Relaxed surfaces of DyMgB5O10 (P21/c)

Miller indices refer to the conventional cell with roughly a = 8.6 Å, b = 7.7 Å, c = 12.4 Å, beta = 130.6°. A slab's termination, or an adsorbate's site, needn't be the most stable one. Unless it was free, the lattice is the bulk crystal's, which may come from another functional.

A (121) slab (80 B, 16 Dy, 16 Mg and 160 O atoms), relaxed in r2SCAN:
272
Lattice="12.031 0 0 -5.6134 17.7807 0 0 0 28.2635" pbc="T T F"
O 5.577 11.389 7.337
O 4.785 13.637 7.422
B 4.612 12.346 7.74
O 7.09 9.631 7.88
B 5.848 10.197 7.909
O -0.679 13.779 8.3
O 1.916 3.665 8.407
O 3.52 11.91 8.468
O 4.889 9.562 8.71
O -4.375 14.761 8.732
O 0.614 5.741 8.836
B 0.491 13.534 8.829
O 1.635 14.36 8.756
O 8.573 8 8.938
Dy 5.493 14.827 8.966
O 1.485 17.482 8.979
O 9.203 3.933 9.138
B 1.292 4.616 9.142
B 7.64 9.143 9.093
B -2.113 8.036 9.257
O -1.486 6.868 9.422
B -3.884 15.824 9.376
O -1.569 9.282 9.554
O 2.401 10.13 9.612
B 3.335 11.104 9.55
O -0.786 17.396 9.62
O 8.346 10.362 9.743
O -4.686 16.909 9.727
Dy 8.188 5.707 9.798
B 0.028 6.697 9.796
O 0.707 7.943 9.837
B 5.304 8.909 9.835
O 0.586 12.496 9.825
Mg -1.801 14.031 9.826
O -2.563 15.831 9.779
B 0.529 17.045 9.772
O 5.683 12.96 9.901
B 2.359 14.592 9.87
Dy 2.795 2.575 10.028
O 3.453 15.455 10.018
Mg 3.059 17.567 9.951
O 6.635 8.681 10.064
B -2.362 10.316 10.076
Mg 7.466 12.161 10.141
B 9.868 3.705 10.264
O 10.592 0.445 10.442
B 11.423 1.571 10.413
O 10.959 2.827 10.382
Mg 2.55 8.038 10.41
B -1.83 16.936 10.435
O 1.505 4.322 10.535
O 5.97 5.824 10.483
Dy 0.439 10.14 10.5
O 0.767 1.391 10.619
O 2.842 0.294 10.659
B 1.415 -0.001 10.769
O 4.459 8.487 10.813
O 4.038 11.38 10.768
O -1.713 11.174 10.86
O 0.858 16.256 10.939
O 7.794 1.534 10.964
O 6.781 3.663 10.975
B 5.129 12.339 11.047
B 6.681 2.318 11.075
B 0.776 13.153 11.108
O -3.271 13.306 11.12
O 2.047 13.9 11.061
O -0.02 6.041 11.156
O 4.379 4.078 11.298
B 5.712 4.73 11.311
O 9.515 4.468 11.395
O -0.371 14.149 11.361
B 1.143 5.292 11.532
O 5.519 1.738 11.597
O 6.301 11.617 11.616
O 7.125 15.02 11.609
O 2.309 6.238 11.704
O 8.162 6.761 11.679
B -0.116 15.598 11.806
O -1.379 16.372 11.776
B 4.822 17.753 11.901
O 2.045 9.129 12.004
B -3.921 14.178 11.98
O 0.752 12.072 12.084
O 4.616 13.327 12.071
O 3.368 17.61 12.053
Dy 6.036 7.465 12.202
O 5.334 16.463 12.181
O -4.394 17.32 12.173
B 8.164 1.002 12.283
O 2.833 2.623 12.283
B 8.761 7.772 12.326
Mg 3.715 10.108 12.299
B 3.916 3.416 12.433
Dy 3.161 15.23 12.498
B 6.734 16.158 12.468
Mg -1.299 5.663 12.616
O 7.98 8.869 12.601
O -0.152 9.172 12.597
B 5.727 0.984 12.731
O 10.953 1.073 12.732
O 6.051 5.148 12.724
O -1.962 7.68 12.663
O 0.831 4.541 12.777
Mg 8.104 4.133 12.87
B 2.924 6.364 12.911
B 1.118 8.744 12.901
Dy -1.923 12.231 12.884
O 8.823 2.112 12.997
B 6.459 11.316 12.999
O 7.005 0.614 13.055
O 4.004 7.14 13.128
Mg -2.487 17.396 13.128
B 10.17 2.13 13.187
O 0.517 15.564 13.203
Dy 0.881 2.304 13.301
O 5.575 10.142 13.269
O -3.487 14.097 13.282
B -1.285 8.768 13.406
O 7.873 11.136 13.386
B 1.359 12.088 13.416
B 5.051 13.316 13.374
B 8.426 9.816 13.626
O -2.138 9.951 13.582
O 2.565 11.276 13.551
O 4.81 0.646 13.662
O 4.504 3.531 13.669
O 10.82 3.135 13.782
O 6.007 12.472 13.831
O 1.645 13.495 13.849
B 5.624 4.472 13.949
O 6.897 15.788 13.874
O 1.37 7.999 14
B 1.137 5.085 14.112
O 9.243 5.26 14.076
O 2.452 5.705 14.058
O -0.801 13.796 14.206
O 4.438 14.241 14.188
B 0.513 14.416 14.151
O 0.281 11.503 14.263
B -3.973 15.029 14.315
O 6.784 3.713 14.39
O 0.005 6.006 14.414
O 7.675 7.029 14.433
O 2.861 16.366 14.482
O 2.454 1.075 14.601
B 5.255 9.686 14.637
O -2.854 15.971 14.595
O -0.914 8.225 14.712
O 3.789 9.55 14.681
B 0.292 7.413 14.848
B 8.63 6.185 14.89
O 5.808 8.365 14.878
B 2.936 10.734 14.857
O 5.138 5.404 14.982
O 8.106 9.36 14.995
Dy 0.77 17.197 14.963
Mg 4.137 2.105 15.136
O 1.134 3.937 15.06
O -2.353 12.361 15.136
B 3.511 17.371 15.077
O 0.259 1.107 15.209
B 7.223 8.185 15.265
O 4.858 17.389 15.267
Dy 3.573 7.27 15.38
B 0.533 10.758 15.363
B -1.274 13.137 15.353
Mg 5.578 15.368 15.393
O 8.342 0.648 15.531
B 1.537 0.737 15.532
O -4.4 14.353 15.539
O 0.82 14.96 15.486
O 3.612 11.821 15.601
Mg 2.95 13.838 15.648
O 1.803 10.329 15.666
O 5.701 10.632 15.662
B 6.947 3.344 15.795
Dy 10.521 4.272 15.765
B -2.265 16.085 15.83
B 4.92 11.73 15.938
B 11.131 0.718 15.98
Mg -2.064 9.393 15.965
O -1.182 16.879 15.98
O 6.045 2.181 16.09
O 8.348 3.038 16.082
Dy 7.646 12.037 16.061
O 10.313 1.891 16.21
O 9.066 6.174 16.192
O 0.899 7.429 16.18
B 5.572 5.323 16.283
O -0.395 10.373 16.259
B 8.86 1.749 16.362
O 3.03 3.129 16.488
B 1.766 3.904 16.458
O 7.381 7.885 16.648
O 5.519 12.741 16.584
O -0.659 13.263 16.559
O 6.556 4.482 16.655
B 0.508 14.209 16.732
O -3.868 17.764 16.666
O 2.022 5.352 16.902
O 4.167 15.033 16.868
B -4.062 14.771 16.953
O -2.729 15.423 16.965
O 4.921 6.195 17.143
O 1.67 13.46 17.107
O -0.397 5.601 17.202
B 0.875 6.348 17.155
B 8.553 7.162 17.217
B -5.03 17.184 17.188
O 11.501 0.187 17.3
O 0.793 3.245 17.324
O 6.901 15.839 17.289
O 3.363 8.327 17.404
B 5.849 1.721 17.494
O -2.388 8.121 17.496
O -2.809 11.014 17.451
O 6.497 0.33 17.644
O 4.422 1.427 17.605
O 0.145 15.179 17.729
O 8.703 1.275 17.822
B 3.481 2.565 17.829
Dy 1.212 9.361 17.764
O -4.319 13.677 17.781
B 7.872 0.15 17.85
Mg -0.899 11.463 17.854
O 2.723 16.675 17.882
B 3.814 15.796 17.999
Mg 6.216 7.34 18.122
O 10.228 4.046 18.245
B 4.012 9.185 18.187
O 7.047 10.82 18.2
Dy -1.145 16.926 18.235
Mg 10.622 1.934 18.313
B -0.709 4.909 18.393
Mg 3.452 5.47 18.438
O 7.999 6.541 18.363
O 1.064 7.005 18.439
B 8.378 10.593 18.429
O 0.944 11.558 18.427
B 1.121 2.456 18.491
O 6.336 2.592 18.537
O 4.214 3.67 18.484
O 5.335 9.14 18.521
B 1.622 12.804 18.467
Dy 5.494 13.794 18.466
O 2.437 2.105 18.643
B -1.684 8.398 18.713
O -0.75 9.371 18.651
O 3.219 10.219 18.71
O 3.137 12.633 18.841
B 5.534 3.677 18.887
B 3.763 11.465 19.007
B 0.358 14.886 19.121
O 4.478 15.569 19.126
B 6.042 10.358 19.17
O 0.165 2.019 19.284
Dy 8.188 4.674 19.297
O 5.109 11.502 19.326
B 1.16 5.968 19.435
O 1.037 13.76 19.427
O 6.026 4.741 19.531
O 0.015 5.141 19.508
O 8.793 9.939 19.554
O -1.87 7.592 19.796
O -0.265 15.836 19.856
O 2.329 5.723 19.964
B 7.834 9.304 20.354
O 6.592 9.87 20.383
B 9.07 7.155 20.524
O 8.897 5.864 20.841
O 8.105 8.112 20.926

A (110) slab (60 B, 12 Dy, 12 Mg and 120 O atoms), relaxed in r2SCAN:
204
Lattice="11.3987 0 0 5.4781 10.7114 0 0 0 30.5737" pbc="T T F"
O 5.533 8.386 7.863
O 12.472 5.597 8.07
O 4.321 6.375 8.234
B 4.355 7.692 8.163
O 9.314 10.633 8.312
O 1.574 0.676 8.423
O 3.381 2.265 8.425
O 11.352 7.735 8.445
B 7.975 10.335 8.42
B 11.465 6.379 8.486
O 14.65 8.49 8.53
B 4.309 1.239 8.573
B 2.065 1.997 8.671
O 7.629 9.084 8.676
O 7.556 2.484 8.818
B 6.398 8.46 8.904
O 9.961 2.682 8.993
O 5.492 3.772 9.027
O 7.908 6.138 8.979
O 5.516 1.29 9.083
Dy 2.839 4.932 9.137
O 10.294 5.725 9.118
Mg 11.163 1.264 9.197
O 12.624 2.854 9.204
B 14.543 9.57 9.315
B 6.22 2.674 9.421
B 8.683 2.825 9.447
Mg 6.108 5.528 9.427
B 9.089 6.412 9.438
Dy 10.943 9.295 9.742
O 15.592 10.376 9.743
O 13.292 9.835 9.87
O 6.114 8.028 10.153
O 9.274 7.475 10.461
Dy 11.034 4.02 10.591
O 12.729 5.686 10.618
O 8.677 3.375 10.744
O 4.39 5.775 10.754
O 6.415 2.576 10.939
O 9.282 10.072 11.122
B 13.164 10.538 11.093
B 10.143 0.041 11.234
O 3.3 3.829 11.321
O 10.986 1.238 11.378
O 6.965 4.871 11.44
O 1.733 0.287 11.476
B 3.117 0.448 11.517
B 7.425 3.442 11.476
Mg 4.573 7.546 11.491
O 8.785 0.406 11.645
B 10.07 7.082 11.649
O 11.437 7.634 11.571
O 11.935 10.475 11.631
B 4.08 4.873 11.718
B 12.657 6.556 11.699
O 9.973 5.66 11.814
Dy 7.572 8.693 11.81
O 3.67 1.606 11.949
O 16.113 9.578 11.92
O 1.417 2.612 12.044
O 13.858 7.342 12.029
B 0.86 1.284 12.149
B 2.838 2.837 12.256
Mg 5.677 1.493 12.429
B 6.761 5.59 12.551
O 6.416 6.921 12.556
O 9.404 7.726 12.826
O 7.636 3.006 12.898
O 10.461 3.714 12.945
O 12.252 5.748 12.877
O 4.465 5.023 13.022
B 10.165 5.027 13.041
Mg 11.28 9.053 13.157
B 14.084 7.739 13.404
B 16.045 9.366 13.387
O 0.692 1.022 13.616
O 4.121 8.004 13.554
O 3.077 3.2 13.68
O 13.252 8.952 13.699
O 6.9 5.057 13.83
O 8.109 10.235 13.814
O 4.985 0.039 13.931
Dy 9.393 1.982 13.897
O 5.987 9.302 13.934
O 5.503 3.02 13.986
B 6.899 3.617 14.004
B 4.296 3.95 14.028
B 13.797 10.169 13.993
O 15.173 10.337 14.011
B 12.815 5.791 14.082
O 7.579 0.557 14.229
O 9.863 5.712 14.208
B 9.522 7.159 14.191
B 6.711 10.514 14.311
O 13.756 6.725 14.393
B 3.724 0.036 14.451
Mg 12.611 2.959 14.523
Dy 5.796 6.823 14.805
O 10.591 7.925 14.829
O 8.229 7.329 14.876
O 12.501 4.933 15.094
O 7.59 3.234 15.245
O 4.255 4.696 15.328
O 10.743 2.997 15.48
O 1.255 0.005 15.745
O 3.616 0.602 15.698
Dy 6.049 1.107 15.769
Mg 10.633 4.971 16.05
B 8.122 7.895 16.123
O 9.488 1.205 16.181
O 4.266 7.374 16.345
B 10.612 8.128 16.263
B 2.323 0.771 16.382
O 1.982 2.219 16.365
B 10.429 2.139 16.492
B 7.549 3.98 16.546
B 4.947 4.314 16.57
O 6.342 4.91 16.588
O 6.861 7.892 16.642
O 13.549 8.305 16.562
B 14.926 8.473 16.581
O 11.337 9.339 16.64
O 4.946 2.873 16.744
Dy 13.851 5.949 16.676
O 9.214 8.407 16.76
O 8.768 4.73 16.893
O 15.47 9.689 16.875
O 11.153 6.908 16.958
O 13.203 10.638 17.019
B 9.16 0.192 17.169
B 12.678 9.276 17.187
Mg 6.044 9.589 17.417
B 1.68 2.904 17.532
O 7.381 2.907 17.551
O 12.783 4.217 17.628
O 2.442 0.204 17.748
O 10.992 2.183 17.696
O 4.209 4.925 17.676
O 5.429 1.009 18.018
B 5.085 2.34 18.023
Mg 6.169 6.438 18.145
B 9.007 5.093 18.318
B 10.985 6.646 18.425
O 9.386 0.589 18.545
O 10.428 5.319 18.529
O 8.175 6.324 18.625
O 12.609 9.064 18.653
O 1.873 2.27 18.759
Dy 9.752 9.949 18.764
B 1.776 0.848 18.925
B 10.587 1.375 18.875
B 7.766 3.057 18.856
O 14.459 7.524 18.928
O 5.389 8.167 18.943
O 0.408 0.297 19.002
Mg 7.273 0.385 19.083
O 4.88 3.06 19.134
B 4.421 4.488 19.097
B 8.728 7.483 19.056
O 10.112 7.643 19.098
O 12.258 6.693 19.196
O 8.545 4.101 19.252
B 13.101 7.889 19.34
B 4.16 8.104 19.481
O 8.041 8.57 19.451
O 5.43 5.355 19.634
O 7.456 2.156 19.819
O 3.169 4.555 19.83
O 10.515 2.244 19.956
Dy 12.21 3.91 19.983
O 2.571 0.456 20.113
O 11.209 10.614 20.421
O 15.431 8.806 20.704
O 13.13 8.266 20.83
Dy 6.38 9.347 20.832
B 2.757 1.519 21.136
Mg 5.737 2.402 21.147
B 3.163 5.105 21.126
B 5.625 5.256 21.152
B 14.179 9.072 21.259
Dy 9.006 2.999 21.437
O 10.62 5.077 21.37
Mg 12.081 6.666 21.377
O 1.551 2.205 21.455
O 6.353 4.159 21.547
O 6.329 6.64 21.491
O 3.938 1.793 21.594
O 13.283 5.248 21.581
B 10.925 10.182 21.67
O 4.29 5.447 21.755
B 9.78 5.934 21.903
O 9.695 9.558 21.898
B 7.536 6.692 22.001
O 14.072 10.152 22.043
O 0.493 0.195 22.129
B 11.779 1.551 22.087
O 8.465 5.665 22.149
O 10.271 7.255 22.151
B 9.349 8.307 22.154
O 7.525 1.555 22.339
O 8.009 8.009 22.262
B 7.49 0.239 22.411
O 10.772 2.334 22.504
O 11.79 10.256 22.71

A (010) slab (40 B, 8 Dy, 8 Mg and 80 O atoms), relaxed in r2SCAN:
136
Lattice="8.5193 0 0 0.5977 9.3293 0 0 0 32.7654" pbc="T T F"
O 8.021 6.551 7.547
O 0.737 8.561 8.155
B 8.851 7.28 8.322
B 7.017 6.081 8.442
O 5.887 6.713 8.602
O 6.854 0.41 9.176
B 8.726 9.297 9.236
O 7.477 5.079 9.376
Mg 5.916 8.416 9.509
O 0.573 6.78 9.623
O 4.287 0.676 9.901
O 2.927 5.562 9.987
B 8.483 5.613 10.134
O 0.363 0.031 10.401
Dy 6.096 2.206 10.401
B 4.147 5.619 10.456
O 8.315 2.375 10.62
O 5.008 4.536 10.736
O 4.495 6.876 11.013
B 3.715 0.804 11.108
B 8.492 1.144 11.295
Dy 2.156 7.266 11.255
O 0.387 5.295 11.367
O 6.406 8.131 11.487
O 2.716 0.031 11.642
B 5.935 4.648 11.783
O 7.109 0.823 11.945
O 4.268 1.82 11.884
Mg 0.959 3.441 11.891
B 5.521 7.102 12.014
O 6.477 3.518 12.231
O 6.286 5.867 12.292
O 0.883 1.378 12.421
B 7.246 8.845 12.426
O 2.882 3.502 12.796
O 8.379 7.961 12.819
B 1.965 0.508 12.861
O 2.547 5.874 12.989
B 3.692 2.269 13.143
B 3.174 4.728 13.331
Mg 8.091 5.879 13.265
O 4.88 7.473 13.281
O 2.102 8.565 13.481
O 6.441 9.216 13.63
O 2.834 1.259 13.738
O 8.723 4.004 13.723
Dy 7.089 2.237 14.023
B 0.73 8.359 13.955
O 4.734 2.534 14.145
B 5.387 8.473 14.058
O 4.161 4.857 14.307
O 8.17 0.194 14.683
O 0.781 7.178 14.831
B 0.8 3.847 14.943
B 4.644 3.695 15.045
Dy 3.143 6.884 14.991
O 7.355 5.931 15.246
O 4.764 8.624 15.261
O 1.837 4.587 15.422
B 7.168 0.055 15.635
O 6.005 3.908 15.56
Mg 3.487 1.191 15.679
O 0.265 2.827 15.683
B 8.249 6.932 15.824
O 6.522 1.18 15.992
B 6.49 5.184 16.141
O 7.458 8.155 16.143
O 3.746 3.278 16.155
O 1.659 1.175 16.622
B 2.626 4.146 16.624
O 5.371 6.051 16.61
O 2.595 8.149 16.774
B 0.868 2.398 16.942
O 8.852 6.502 17.083
Mg 5.63 8.138 17.087
B 1.949 9.274 17.131
O 3.112 5.421 17.206
O 7.28 4.742 17.343
O 4.353 0.705 17.504
O 1.762 3.399 17.519
B 4.473 5.634 17.72
Dy 5.974 2.446 17.774
B 8.317 5.483 17.822
O 8.336 2.151 17.935
O 0.947 9.135 18.082
O 4.956 4.472 18.459
O 4.383 6.796 18.62
B 3.73 0.856 18.707
Dy 2.028 7.092 18.742
B 8.387 0.97 18.811
O 0.394 5.325 19.042
O 6.283 8.07 19.028
O 2.676 0.113 19.135
O 7.015 0.764 19.285
B 5.943 4.602 19.434
O 4.237 1.857 19.485
Mg 1.026 3.45 19.501
B 5.425 7.06 19.623
O 6.57 3.455 19.777
O 0.738 1.368 19.946
B 7.152 8.822 19.904
O 6.235 5.827 19.97
B 1.871 0.484 20.339
O 8.234 7.951 20.344
O 2.831 3.462 20.474
O 2.64 5.811 20.534
B 3.596 2.228 20.752
O 2.008 8.506 20.82
Mg 8.158 5.888 20.875
O 4.849 7.509 20.881
B 3.182 4.681 20.983
O 6.401 9.298 21.123
O 2.711 1.198 21.279
O 8.73 4.034 21.398
Dy 6.961 2.063 21.51
B 0.625 8.186 21.471
B 5.402 8.526 21.657
O 4.622 2.453 21.752
O 4.109 4.794 22.029
O 0.802 6.954 22.146
B 4.97 3.711 22.309
Dy 3.021 7.123 22.365
O 8.754 9.298 22.364
B 0.634 3.716 22.631
O 6.19 3.767 22.778
O 4.83 8.654 22.864
O 8.544 2.55 23.143
Mg 3.2 0.913 23.256
O 1.64 4.251 23.39
B 0.391 0.033 23.529
O 2.263 8.919 23.59
O 3.23 2.617 24.163
B 2.1 3.249 24.324
B 0.266 2.049 24.443
O 8.38 0.768 24.61
O 1.096 2.778 25.218

A (100) slab (40 B, 8 Dy, 8 Mg and 80 O atoms), relaxed in r2SCAN:
136
Lattice="7.5731 0 0 0 12.2388 0 0 0 28.0008" pbc="T T F"
O 5.757 0.962 7.538
O 5.603 7.082 7.538
O 7.338 2.758 7.834
O 4.022 8.878 7.834
Dy 1.544 3.848 8.052
Dy 2.242 9.967 8.052
B 6.796 1.6 8.217
B 4.564 7.719 8.217
B 5.131 0.014 8.305
O 2.701 2.206 8.25
B 6.229 6.134 8.305
O 1.085 8.326 8.25
O 3.824 0.047 8.752
O 7.535 6.166 8.752
O 5.468 5.117 8.85
O 5.892 11.237 8.85
B 3.399 1.553 9.26
B 0.388 7.672 9.26
O 7.304 0.924 9.356
O 4.056 7.044 9.356
O 3.099 4.892 9.5
O 0.687 11.011 9.5
O 4.695 2.179 9.62
O 6.664 8.299 9.62
B 4.37 5.624 9.681
B 6.989 11.744 9.681
O 1.169 3.838 10.241
O 2.618 9.958 10.241
O 2.611 1.376 10.498
Mg 6.817 4.78 10.537
O 1.176 7.495 10.498
Mg 4.543 10.9 10.537
B 2.388 4.4 10.58
B 1.398 10.52 10.58
Mg 0.67 1.936 10.9
B 5.183 2.352 10.858
Mg 3.116 8.056 10.9
B 6.177 8.471 10.858
O 4.908 5.46 11.034
O 6.451 11.579 11.034
O 6.402 2.91 11.181
O 4.958 9.029 11.181
B 3.228 1.232 11.81
O 2.867 4.47 11.835
B 0.558 7.352 11.81
O 0.919 10.59 11.835
O 4.475 1.968 11.974
O 0.215 5.896 11.98
O 6.885 8.087 11.974
O 3.572 12.016 11.98
B 4.041 5.337 12.182
B 7.319 11.457 12.182
O 0.235 0.586 12.517
O 3.552 6.705 12.517
O 2.278 1.716 12.813
O 1.508 7.835 12.813
B 0.762 5.141 12.978
B 3.024 11.261 12.978
O 0.431 3.853 13.186
O 3.355 9.972 13.186
O 4.665 4.641 13.326
O 6.694 10.76 13.326
B 1.356 0.793 13.472
B 2.43 6.912 13.472
Dy 6.142 2.648 13.584
Dy 5.217 8.767 13.584
O 1.732 5.671 13.819
O 2.054 11.79 13.819
O 5.519 0.449 14.182
O 5.841 6.568 14.182
Dy 2.356 3.472 14.417
Dy 1.431 9.591 14.417
B 5.143 5.327 14.529
B 6.217 11.446 14.529
O 0.879 1.478 14.675
O 2.908 7.598 14.675
O 4.218 2.266 14.815
O 7.142 8.386 14.815
B 4.549 0.978 15.023
B 6.811 7.097 15.023
O 6.065 4.404 15.188
O 5.295 10.523 15.188
O 4.022 5.534 15.484
O 7.338 11.653 15.484
B 0.255 0.782 15.819
B 3.532 6.901 15.819
O 4.002 0.223 16.021
O 0.688 4.152 16.027
O 7.358 6.343 16.021
O 3.098 10.271 16.027
O 6.654 1.649 16.166
B 7.015 4.887 16.191
O 4.706 7.768 16.166
B 4.345 11.006 16.191
O 2.615 3.21 16.819
O 1.171 9.329 16.819
O 1.122 0.659 16.967
O 2.665 6.779 16.967
B 1.397 3.768 17.142
Mg 4.457 4.183 17.101
B 2.39 9.887 17.142
Mg 6.903 10.303 17.101
B 6.175 1.719 17.421
B 5.185 7.838 17.421
Mg 3.03 1.339 17.464
O 6.398 4.744 17.503
Mg 0.756 7.459 17.464
O 4.962 10.863 17.503
O 4.955 2.281 17.76
O 6.404 8.401 17.76
B 0.584 0.495 18.32
B 3.203 6.615 18.32
O 0.909 3.94 18.381
O 2.878 10.06 18.381
O 6.886 1.228 18.501
O 4.474 7.347 18.501
O 3.517 5.195 18.645
O 0.269 11.314 18.645
B 7.185 4.567 18.741
B 4.175 10.686 18.741
O 1.682 1.002 19.151
O 0.038 6.072 19.249
O 2.105 7.121 19.151
O 3.749 12.192 19.249
B 1.344 6.105 19.696
B 2.442 12.224 19.696
O 6.488 3.913 19.751
B 3.009 4.519 19.783
O 4.872 10.033 19.751
B 0.777 10.639 19.783
Dy 5.331 2.272 19.949
Dy 6.029 8.391 19.949
O 3.551 3.361 20.167
O 0.235 9.48 20.167
O 1.97 5.157 20.463
O 1.816 11.276 20.463
